Relaxed structures from a DFT study of Ge on Mo's site at the 1/2⟨111⟩ screw dislocation in Mo (Im-3m)

They can include metastable forms and reference structures, such as a clean host or a free molecule. Learned potentials proposed many of the starting structures, and made any amorphous part.

The defect in the dipole's cell (GeMo692), relaxed in PBEsol with the first 510 atoms held:
693
Lattice="26.8772 -24.396 1.3538 26.8772 24.396 -1.3538 0 0 8.1315" pbc="T T T"
Mo 27.551 21.079 -1.038
Mo 37.763 12.198 -0.619
Mo 14.741 12.197 -0.55
Mo 18.612 9.994 -0.378
Mo 33.944 9.976 -0.445
Mo 18.611 14.401 -0.379
Mo 33.944 14.419 -0.445
Mo 18.619 5.584 -0.28
Mo 22.465 7.778 -0.258
Mo 30.125 7.75 -0.296
Mo 26.304 9.98 -0.275
Mo 22.466 12.197 -0.3
Mo 30.128 12.197 -0.337
Mo 26.304 14.414 -0.275
Mo 22.464 16.616 -0.258
Mo 30.125 16.645 -0.294
Mo 30.104 3.303 -0.164
Mo 26.291 5.543 -0.197
Mo 26.291 18.851 -0.195
Mo 30.104 21.093 -0.162
Mo 18.591 1.157 -0.052
Mo 9.552 3.385 -0.087
Mo 22.445 3.35 -0.132
Mo 44.13 5.527 -0.096
Mo 26.25 1.105 -0.048
Mo 26.25 23.29 -0.046
Mo 40.315 3.336 0.076
Mo 9.573 7.785 0.066
Mo 33.864 -3.379 0.217
Mo 18.54 -3.298 0.217
Mo 37.721 -1.165 0.218
Mo 14.756 -1.093 0.219
Mo 40.31 7.77 0.152
Mo 46.767 -3.369 0.291
Mo 13.46 5.582 0.335
Mo 13.452 9.99 0.295
Mo 36.489 9.981 0.348
Mo 36.489 14.414 0.348
Mo 42.921 -1.168 0.367
Mo 4.481 -1.073 0.375
Mo 50.574 -1.123 0.409
Mo 36.49 5.544 0.408
Mo 14.707 -5.544 0.492
Mo 46.715 1.072 0.525
Mo 8.275 1.167 0.533
Mo 17.328 7.789 0.514
Mo 32.672 7.75 0.537
Mo 17.321 12.197 0.467
Mo 32.672 12.197 0.495
Mo 32.671 16.646 0.538
Mo 37.745 -9.991 0.606
Mo 37.737 -5.582 0.565
Mo 21.183 9.991 0.593
Mo 28.854 9.975 0.601
Mo 25.027 12.197 0.622
Mo 21.183 14.403 0.593
Mo 28.854 14.42 0.602
Mo 10.887 -7.77 0.749
Mo 36.44 1.092 0.681
Mo 13.476 1.164 0.683
Mo 32.656 3.297 0.683
Mo 17.332 3.379 0.684
Mo 28.844 5.531 0.683
Mo 21.181 5.573 0.682
Mo 25.023 7.767 0.661
Mo 25.022 16.627 0.661
Mo 21.18 18.821 0.681
Mo 28.843 18.864 0.685
Mo 41.624 -7.786 0.834
Mo 10.882 -3.336 0.824
Mo 28.804 1.088 0.845
Mo 24.998 3.333 0.777
Mo 42.866 3.307 0.773
Mo 8.274 5.585 0.841
Mo 24.997 21.062 0.779
Mo 24.946 -1.106 0.948
Mo 21.143 1.14 0.86
Mo 42.856 7.758 0.922
Mo 7.066 -5.528 0.996
Mo 41.644 -3.385 0.987
Mo 32.605 -1.158 0.952
Mo 17.288 -1.068 1.019
Mo 45.495 -5.585 1.072
Mo 39.037 1.108 1.125
Mo 12.16 3.405 1.129
Mo 39.036 5.555 1.128
Mo 12.16 7.783 1.13
Mo 39.037 9.986 1.128
Mo 49.321 -3.351 1.222
Mo 7.031 -1.067 1.238
Mo 17.254 -5.528 1.26
Mo 36.428 -3.385 1.264
Mo 45.468 -1.158 1.301
Mo 35.217 7.758 1.334
Mo 16.033 9.992 1.327
Mo 35.216 12.198 1.302
Mo 16.033 14.403 1.326
Mo 35.217 16.638 1.335
Mo 36.449 -7.785 1.418
Mo 13.438 -3.337 1.432
Mo 3.176 1.141 1.397
Mo 49.269 1.088 1.41
Mo 16.046 5.584 1.418
Mo 31.4 9.973 1.448
Mo 31.4 14.422 1.449
Mo 13.434 -12.198 1.52
Mo 13.433 -7.771 1.506
Mo 35.207 3.307 1.482
Mo 31.394 5.524 1.536
Mo 19.9 7.787 1.502
Mo 23.747 9.985 1.53
Mo 19.897 12.197 1.456
Mo 27.58 12.197 1.513
Mo 23.747 14.409 1.53
Mo 19.899 16.607 1.502
Mo 31.394 18.871 1.538
Mo 40.328 -9.991 1.648
Mo 41.633 1.091 1.572
Mo 10.846 1.166 1.581
Mo 45.417 3.297 1.571
Mo 6.988 3.379 1.576
Mo 19.891 3.368 1.649
Mo 23.737 5.558 1.61
Mo 27.576 7.757 1.552
Mo 27.576 16.637 1.553
Mo 23.736 18.836 1.611
Mo 40.336 -5.583 1.687
Mo 31.358 1.073 1.729
Mo 16.045 1.166 1.726
Mo 27.551 3.316 1.671
Mo 27.551 21.079 1.672
Mo 27.5 -23.273 1.845
Mo 9.613 -5.544 1.763
Mo 27.5 -1.123 1.845
Mo 23.697 1.122 1.766
Mo 41.583 5.543 1.848
Mo 44.204 -7.79 1.866
Mo 35.151 -1.167 1.885
Mo 19.838 -1.074 1.882
Mo 10.861 5.582 1.923
Mo 41.585 9.981 1.909
Mo 44.208 -3.379 2.035
Mo 5.78 -3.297 2.04
Mo 40.35 -1.167 2.029
Mo 9.564 -1.092 2.039
Mo 15.989 -3.308 2.129
Mo 37.763 7.77 2.105
Mo 37.763 12.198 2.091
Mo 35.15 -5.585 2.193
Mo 1.927 -1.089 2.201
Mo 48.02 -1.142 2.214
Mo 37.759 3.336 2.178
Mo 14.747 7.785 2.193
Mo 14.741 12.197 2.161
Mo 15.98 -7.759 2.277
Mo 51.823 1.105 2.303
Mo 5.729 1.157 2.31
Mo 14.768 3.384 2.347
Mo 18.612 9.994 2.332
Mo 33.944 9.976 2.265
Mo 18.611 14.401 2.332
Mo 33.944 14.419 2.266
Mo 44.165 1.067 2.373
Mo 33.943 5.527 2.351
Mo 18.619 5.584 2.431
Mo 30.125 7.75 2.415
Mo 26.304 9.98 2.436
Mo 22.466 12.197 2.411
Mo 30.128 12.197 2.373
Mo 26.304 14.414 2.436
Mo 30.125 16.645 2.417
Mo 39.037 -12.198 2.483
Mo 12.16 -9.986 2.483
Mo 39.036 -7.784 2.481
Mo 12.16 -5.555 2.483
Mo 39.037 -3.406 2.482
Mo 12.159 -1.109 2.486
Mo 30.104 3.303 2.546
Mo 26.291 5.543 2.514
Mo 22.465 7.778 2.452
Mo 22.464 16.616 2.452
Mo 26.291 18.851 2.515
Mo 30.104 21.093 2.549
Mo 33.908 1.067 2.592
Mo 9.552 3.385 2.624
Mo 22.445 3.35 2.579
Mo 44.13 5.527 2.615
Mo 26.25 1.105 2.663
Mo 18.591 1.157 2.659
Mo 26.25 23.29 2.665
Mo 42.922 -5.586 2.769
Mo 8.331 -3.307 2.838
Mo 22.392 -1.089 2.766
Mo 30.053 -1.141 2.751
Mo 40.315 3.336 2.786
Mo 9.573 7.785 2.777
Mo 33.864 -3.379 2.928
Mo 18.54 -3.298 2.928
Mo 37.721 -1.165 2.929
Mo 14.756 -1.093 2.93
Mo 40.31 7.77 2.862
Mo 46.767 -3.369 3.001
Mo 13.46 5.582 3.046
Mo 13.452 9.99 3.005
Mo 42.921 -1.168 3.078
Mo 4.481 -1.073 3.086
Mo 50.574 -1.123 3.12
Mo 36.49 5.544 3.118
Mo 36.489 9.981 3.058
Mo 36.489 14.414 3.059
Mo 14.707 -5.544 3.203
Mo 46.715 1.072 3.236
Mo 8.275 1.167 3.243
Mo 17.328 7.789 3.224
Mo 32.672 7.75 3.247
Mo 17.321 12.197 3.178
Mo 32.672 12.197 3.205
Mo 32.671 16.646 3.249
Mo 37.745 -14.406 3.317
Mo 14.708 -9.982 3.263
Mo 37.745 -9.991 3.316
Mo 37.737 -5.582 3.276
Mo 21.183 9.991 3.303
Mo 28.854 9.975 3.312
Mo 25.027 12.197 3.332
Mo 21.183 14.403 3.303
Mo 28.854 14.42 3.313
Mo 36.441 1.092 3.392
Mo 13.476 1.164 3.394
Mo 32.656 3.297 3.394
Mo 17.332 3.379 3.394
Mo 28.844 5.531 3.393
Mo 21.181 5.573 3.393
Mo 25.023 7.767 3.371
Mo 25.022 16.627 3.372
Mo 21.18 18.821 3.392
Mo 28.844 18.864 3.396
Mo 10.887 -7.77 3.459
Mo 41.624 -7.786 3.545
Mo 10.882 -3.336 3.535
Mo 24.998 3.333 3.488
Mo 42.866 3.307 3.483
Mo 24.997 21.062 3.489
Mo 21.143 1.14 3.571
Mo 28.804 1.088 3.556
Mo 8.274 5.585 3.552
Mo 42.856 7.758 3.633
Mo 7.066 -5.528 3.707
Mo 41.644 -3.385 3.697
Mo 32.605 -1.158 3.663
Mo 17.288 -1.068 3.73
Mo 24.946 -1.106 3.658
Mo 45.495 -5.585 3.782
Mo 39.037 1.108 3.835
Mo 12.16 3.405 3.839
Mo 39.036 5.555 3.839
Mo 12.16 7.783 3.84
Mo 39.037 9.986 3.839
Mo 49.321 -3.351 3.932
Mo 7.031 -1.067 3.949
Mo 17.254 -5.528 3.97
Mo 36.429 -3.385 3.975
Mo 45.468 -1.158 4.011
Mo 35.217 7.758 4.045
Mo 16.033 9.992 4.037
Mo 35.216 12.198 4.013
Mo 16.033 14.403 4.036
Mo 35.217 16.638 4.045
Mo 36.449 -7.785 4.129
Mo 13.438 -3.337 4.143
Mo 3.176 1.141 4.108
Mo 49.269 1.088 4.12
Mo 16.046 5.584 4.129
Mo 13.434 -12.198 4.23
Mo 13.433 -7.771 4.217
Mo 35.207 3.307 4.193
Mo 31.394 5.524 4.246
Mo 19.9 7.787 4.213
Mo 23.747 9.985 4.24
Mo 31.4 9.973 4.158
Mo 19.897 12.197 4.166
Mo 27.58 12.197 4.223
Mo 23.747 14.409 4.24
Mo 31.4 14.422 4.159
Mo 19.899 16.607 4.212
Mo 31.394 18.871 4.248
Mo 41.633 1.091 4.283
Mo 10.846 1.166 4.292
Mo 45.417 3.297 4.281
Mo 6.988 3.379 4.286
Mo 23.737 5.558 4.321
Mo 27.576 7.757 4.262
Mo 27.576 16.637 4.264
Mo 23.736 18.836 4.321
Mo 40.328 -9.991 4.359
Mo 40.336 -5.583 4.398
Mo 31.358 1.073 4.439
Mo 16.045 1.166 4.437
Mo 27.551 3.316 4.381
Mo 19.891 3.368 4.359
Mo 27.551 21.079 4.383
Mo 9.613 -5.544 4.473
Mo 23.697 1.122 4.476
Mo 27.5 -23.273 4.556
Mo 44.204 -7.79 4.576
Mo 35.151 -1.167 4.596
Mo 19.838 -1.074 4.593
Mo 27.5 -1.123 4.556
Mo 41.583 5.543 4.558
Mo 10.861 5.582 4.634
Mo 41.585 9.981 4.619
Mo 44.209 -3.379 4.746
Mo 40.351 -1.167 4.739
Mo 9.564 -1.092 4.749
Mo 5.78 -3.298 4.751
Mo 15.989 -3.308 4.839
Mo 37.763 7.77 4.815
Mo 37.763 12.198 4.802
Mo 35.15 -5.585 4.903
Mo 1.927 -1.089 4.911
Mo 48.02 -1.142 4.924
Mo 37.759 3.336 4.889
Mo 14.747 7.785 4.903
Mo 14.741 12.197 4.871
Mo 15.98 -7.759 4.987
Mo 51.823 1.105 5.013
Mo 5.729 1.157 5.021
Mo 18.612 9.994 5.043
Mo 33.944 9.976 4.976
Mo 18.611 14.401 5.042
Mo 33.944 14.419 4.976
Mo 44.165 1.067 5.083
Mo 14.768 3.384 5.058
Mo 33.943 5.527 5.062
Mo 18.619 5.584 5.141
Mo 30.125 7.75 5.125
Mo 26.304 9.98 5.146
Mo 22.466 12.197 5.121
Mo 30.128 12.197 5.084
Mo 26.304 14.414 5.146
Mo 30.125 16.645 5.127
Mo 39.037 -12.198 5.193
Mo 12.16 -9.986 5.193
Mo 39.036 -7.784 5.192
Mo 12.16 -5.555 5.193
Mo 39.037 -3.406 5.193
Mo 12.159 -1.109 5.196
Mo 26.291 5.543 5.224
Mo 22.465 7.778 5.163
Mo 22.464 16.616 5.163
Mo 26.291 18.851 5.226
Mo 33.908 1.067 5.302
Mo 30.104 3.303 5.257
Mo 9.552 3.385 5.334
Mo 22.445 3.35 5.289
Mo 44.13 5.527 5.325
Mo 30.104 21.093 5.259
Mo 26.25 1.105 5.373
Mo 18.591 1.157 5.369
Mo 26.25 23.29 5.375
Mo 42.922 -5.586 5.48
Mo 8.331 -3.307 5.549
Mo 22.392 -1.089 5.476
Mo 30.053 -1.141 5.462
Mo 40.315 3.336 5.497
Mo 9.573 7.785 5.487
Mo 33.864 -3.379 5.638
Mo 18.54 -3.298 5.638
Mo 37.721 -1.164 5.639
Mo 14.756 -1.093 5.64
Mo 40.31 7.77 5.573
Mo 46.767 -3.369 5.712
Mo 13.452 9.99 5.716
Mo 42.921 -1.168 5.788
Mo 4.481 -1.073 5.796
Mo 50.574 -1.123 5.83
Mo 36.49 5.544 5.829
Mo 13.46 5.582 5.756
Mo 36.489 9.981 5.769
Mo 36.489 14.414 5.769
Mo 14.707 -5.544 5.913
Mo 46.715 1.072 5.946
Mo 17.328 7.789 5.935
Mo 17.321 12.197 5.888
Mo 32.672 12.197 5.916
Mo 37.745 -14.406 6.027
Mo 14.708 -9.982 5.973
Mo 37.745 -9.991 6.027
Mo 37.737 -5.582 5.986
Mo 8.275 1.167 5.954
Mo 32.672 7.75 5.958
Mo 21.183 9.991 6.014
Mo 28.854 9.975 6.022
Mo 25.027 12.197 6.043
Mo 21.183 14.403 6.014
Mo 28.854 14.42 6.024
Mo 32.671 16.646 5.96
Mo 36.44 1.092 6.102
Mo 13.476 1.164 6.105
Mo 32.656 3.297 6.104
Mo 17.332 3.379 6.105
Mo 28.844 5.531 6.104
Mo 21.181 5.573 6.103
Mo 25.023 7.767 6.082
Mo 25.022 16.627 6.083
Mo 21.18 18.821 6.103
Mo 28.844 18.864 6.107
Mo 10.887 -7.77 6.17
Mo 10.882 -3.336 6.245
Mo 24.998 3.333 6.198
Mo 42.866 3.307 6.194
Mo 24.997 21.062 6.2
Mo 41.624 -7.786 6.255
Mo 21.143 1.14 6.281
Mo 28.804 1.088 6.266
Mo 8.274 5.585 6.262
Mo 42.856 7.758 6.343
Mo 7.066 -5.528 6.417
Mo 41.644 -3.385 6.408
Mo 32.605 -1.158 6.374
Mo 17.288 -1.068 6.44
Mo 24.946 -1.106 6.369
Mo 45.495 -5.585 6.493
Mo 39.037 1.108 6.546
Mo 39.036 5.555 6.55
Mo 39.037 9.986 6.549
Mo 49.321 -3.351 6.643
Mo 12.16 3.405 6.55
Mo 12.16 7.783 6.551
Mo 17.254 -5.528 6.681
Mo 36.428 -3.385 6.685
Mo 45.468 -1.158 6.722
Mo 7.031 -1.067 6.659
Mo 16.033 9.992 6.748
Mo 35.216 12.198 6.724
Mo 16.033 14.403 6.747
Mo 36.449 -7.785 6.839
Mo 3.176 1.141 6.819
Mo 49.269 1.088 6.83
Mo 16.046 5.584 6.839
Mo 35.217 7.758 6.756
Mo 35.217 16.638 6.756
Mo 13.434 -12.198 6.941
Mo 13.433 -7.771 6.927
Mo 13.438 -3.337 6.854
Mo 35.207 3.307 6.903
Mo 19.9 7.787 6.924
Mo 31.4 9.973 6.869
Mo 19.897 12.197 6.877
Mo 27.58 12.197 6.934
Mo 31.4 14.422 6.87
Mo 19.899 16.607 6.923
Mo 41.633 1.091 6.994
Mo 10.846 1.166 7.003
Mo 45.417 3.297 6.992
Mo 6.988 3.379 6.997
Mo 31.394 5.524 6.957
Mo 23.737 5.558 7.032
Mo 27.576 7.757 6.973
Mo 23.747 9.985 6.951
Mo 23.747 14.409 6.951
Mo 27.576 16.637 6.974
Mo 23.736 18.836 7.032
Mo 31.394 18.871 6.959
Mo 40.328 -9.991 7.069
Mo 40.336 -5.583 7.108
Mo 31.358 1.073 7.149
Mo 16.045 1.166 7.148
Mo 27.551 3.316 7.092
Mo 19.891 3.368 7.07
Mo 9.613 -5.544 7.184
Mo 23.697 1.122 7.187
Mo 27.5 -23.273 7.266
Mo 44.204 -7.79 7.287
Mo 35.152 -1.167 7.306
Mo 19.838 -1.074 7.304
Mo 27.5 -1.123 7.266
Mo 41.583 5.543 7.269
Mo 10.861 5.582 7.345
Mo 41.585 9.981 7.329
Mo 40.351 -1.167 7.449
Mo 44.209 -3.379 7.457
Mo 5.78 -3.297 7.462
Mo 15.989 -3.308 7.55
Mo 9.564 -1.092 7.46
Mo 37.763 7.77 7.526
Mo 35.15 -5.585 7.614
Mo 1.927 -1.089 7.622
Mo 48.02 -1.142 7.634
Mo 37.759 3.336 7.599
Mo 14.747 7.785 7.614
Mo 15.98 -7.759 7.698
Mo 51.823 1.105 7.724
Mo 5.729 1.157 7.732
Mo 44.165 1.067 7.793
Mo 14.768 3.384 7.769
Mo 33.943 5.527 7.772
Mo 39.037 -12.198 7.903
Mo 12.16 -9.986 7.904
Mo 39.036 -7.784 7.902
Mo 12.16 -5.555 7.904
Mo 39.037 -3.406 7.904
Mo 12.159 -1.109 7.907
Mo 33.908 1.067 8.012
Mo 42.922 -5.586 8.191
Mo 22.392 -1.089 8.187
Mo 30.053 -1.141 8.172
Mo 8.33 -3.307 8.26
Mo 37.745 -14.406 8.737
Mo 14.708 -9.982 8.684
Mo 4.431 3.367 0.609
Mo 46.681 5.525 0.719
Mo 28.752 -3.351 1.032
Mo 24.905 -18.851 1.096
Mo 24.905 -5.546 1.098
Mo 21.093 -3.306 1.066
Mo 32.578 -18.812 1.182
Mo 21.072 -16.645 1.194
Mo 28.731 -16.615 1.158
Mo 24.904 -14.396 1.186
Mo 21.071 -12.198 1.235
Mo 28.706 -12.198 1.213
Mo 24.904 -10 1.186
Mo 21.073 -7.752 1.196
Mo 28.73 -7.781 1.158
Mo 32.577 -5.584 1.18
Mo 17.253 -14.42 1.344
Mo 32.584 -14.402 1.278
Mo 17.253 -9.977 1.345
Mo 32.583 -9.995 1.277
Mo 36.455 -12.198 1.451
Mo 23.645 -21.078 1.938
Mo 23.645 -3.318 1.941
Mo 27.46 -18.834 1.999
Mo 27.46 -5.562 2
Mo 31.307 -3.367 1.962
Mo 23.621 -16.638 2.056
Mo 31.294 -16.607 2.108
Mo 27.46 -14.427 2.068
Mo 23.598 -12.198 2.088
Mo 27.46 -9.968 2.068
Mo 23.621 -7.758 2.058
Mo 31.294 -7.789 2.108
Mo 19.803 -5.526 2.075
Mo 19.799 -14.421 2.161
Mo 31.301 -12.198 2.154
Mo 19.8 -9.976 2.162
Mo 35.163 -14.403 2.285
Mo 15.979 -12.199 2.309
Mo 35.163 -9.994 2.285
Mo 47.969 3.301 2.419
Mo 26.199 -21.062 2.832
Mo 26.198 -3.335 2.834
Mo 22.355 -18.861 2.928
Mo 30.014 -18.818 2.928
Mo 26.174 -16.631 2.949
Mo 26.174 -7.765 2.95
Mo 30.013 -5.578 2.927
Mo 22.354 -5.536 2.931
Mo 22.34 -14.422 3.008
Mo 30.017 -14.406 3.018
Ge 26.177 -12.197 2.991
Mo 22.341 -9.974 3.009
Mo 30.016 -9.99 3.018
Mo 18.526 -16.646 3.072
Mo 33.869 -16.606 3.098
Mo 18.529 -12.198 3.113
Mo 33.871 -12.198 3.144
Mo 18.526 -7.751 3.074
Mo 33.868 -7.79 3.097
Mo 4.429 3.369 3.319
Mo 46.68 5.525 3.43
Mo 28.753 -21.045 3.742
Mo 28.752 -3.351 3.742
Mo 24.905 -18.848 3.807
Mo 24.905 -5.548 3.809
Mo 21.091 -3.303 3.775
Mo 32.578 -18.811 3.892
Mo 21.074 -16.644 3.905
Mo 28.732 -16.617 3.869
Mo 24.883 -14.432 3.895
Mo 21.07 -12.198 3.948
Mo 28.753 -12.198 3.924
Mo 24.883 -9.964 3.896
Mo 21.074 -7.752 3.907
Mo 28.732 -7.78 3.87
Mo 32.577 -5.585 3.89
Mo 32.583 -14.401 3.99
Mo 32.583 -9.995 3.989
Mo 17.254 -14.419 4.055
Mo 17.254 -9.978 4.055
Mo 36.458 -12.198 4.161
Mo 23.645 -21.079 4.649
Mo 27.46 -18.835 4.711
Mo 27.459 -5.561 4.712
Mo 31.305 -3.37 4.672
Mo 23.645 -3.317 4.651
Mo 23.622 -16.635 4.769
Mo 31.296 -16.608 4.819
Mo 27.437 -14.388 4.779
Mo 23.638 -12.198 4.797
Mo 27.437 -10.008 4.779
Mo 23.622 -7.761 4.771
Mo 31.295 -7.789 4.819
Mo 19.803 -5.525 4.786
Mo 19.798 -14.422 4.872
Mo 31.297 -12.198 4.865
Mo 19.798 -9.975 4.873
Mo 35.163 -14.403 4.995
Mo 15.983 -12.198 5.019
Mo 35.163 -9.993 4.995
Mo 47.971 3.304 5.129
Mo 26.199 -21.061 5.543
Mo 26.198 -3.335 5.545
Mo 22.351 -18.867 5.639
Mo 30.015 -18.82 5.639
Mo 30.014 -5.576 5.638
Mo 22.351 -5.53 5.642
Mo 26.175 -16.628 5.661
Mo 22.342 -14.421 5.721
Mo 30.014 -14.405 5.73
Mo 26.17 -12.199 5.726
Mo 22.342 -9.975 5.722
Mo 30.014 -9.991 5.73
Mo 26.174 -7.768 5.662
Mo 18.527 -16.646 5.783
Mo 33.868 -16.605 5.81
Mo 18.527 -12.198 5.825
Mo 18.527 -7.751 5.785
Mo 33.867 -7.791 5.808
Mo 33.877 -12.198 5.857
Mo 4.429 3.37 6.031
Mo 46.678 5.524 6.142
Mo 28.752 -21.047 6.451
Mo 24.904 -18.847 6.515
Mo 24.904 -5.549 6.517
Mo 21.093 -3.306 6.486
Mo 28.751 -3.349 6.451
Mo 32.58 -18.812 6.601
Mo 21.076 -16.644 6.613
Mo 28.725 -16.605 6.573
Mo 24.891 -14.418 6.599
Mo 28.735 -12.198 6.625
Mo 24.891 -9.978 6.599
Mo 21.076 -7.752 6.615
Mo 28.725 -7.791 6.573
Mo 32.58 -5.584 6.599
Mo 32.581 -14.398 6.697
Mo 21.083 -12.198 6.651
Mo 32.581 -9.998 6.697
Mo 17.252 -14.421 6.764
Mo 17.252 -9.976 6.764
Mo 36.454 -12.198 6.871
Mo 23.646 -21.081 7.361
Mo 27.462 -18.832 7.423
Mo 27.461 -5.565 7.424
Mo 31.305 -3.371 7.384
Mo 23.646 -3.315 7.363
Mo 23.628 -16.626 7.485
Mo 31.292 -16.607 7.532
Mo 27.451 -14.413 7.498
Mo 23.613 -12.198 7.516
Mo 27.451 -9.983 7.498
Mo 23.627 -7.77 7.487
Mo 31.292 -7.789 7.531
Mo 19.801 -5.525 7.498
Mo 19.8 -14.419 7.584
Mo 31.285 -12.198 7.581
Mo 19.8 -9.977 7.585
Mo 35.165 -14.404 7.708
Mo 15.983 -12.198 7.73
Mo 35.165 -9.992 7.707
Mo 47.97 3.304 7.84
Mo 26.199 -21.061 8.252
Mo 22.354 -18.863 8.348
Mo 30.017 -18.824 8.347
Mo 30.017 -5.572 8.346
Mo 26.199 -3.336 8.254
Mo 26.174 -16.629 8.368
Mo 22.342 -14.421 8.428
Mo 30.014 -14.404 8.438
Mo 26.169 -12.198 8.386
Mo 22.342 -9.976 8.429
Mo 30.014 -9.992 8.438
Mo 26.173 -7.767 8.369
Mo 22.353 -5.534 8.35
Mo 18.526 -16.646 8.493
Mo 33.868 -16.606 8.518
Mo 18.522 -12.198 8.534
Mo 18.526 -7.752 8.495
Mo 33.867 -7.791 8.517
Mo 33.873 -12.198 8.564
Mo 28.753 -21.045 9.164
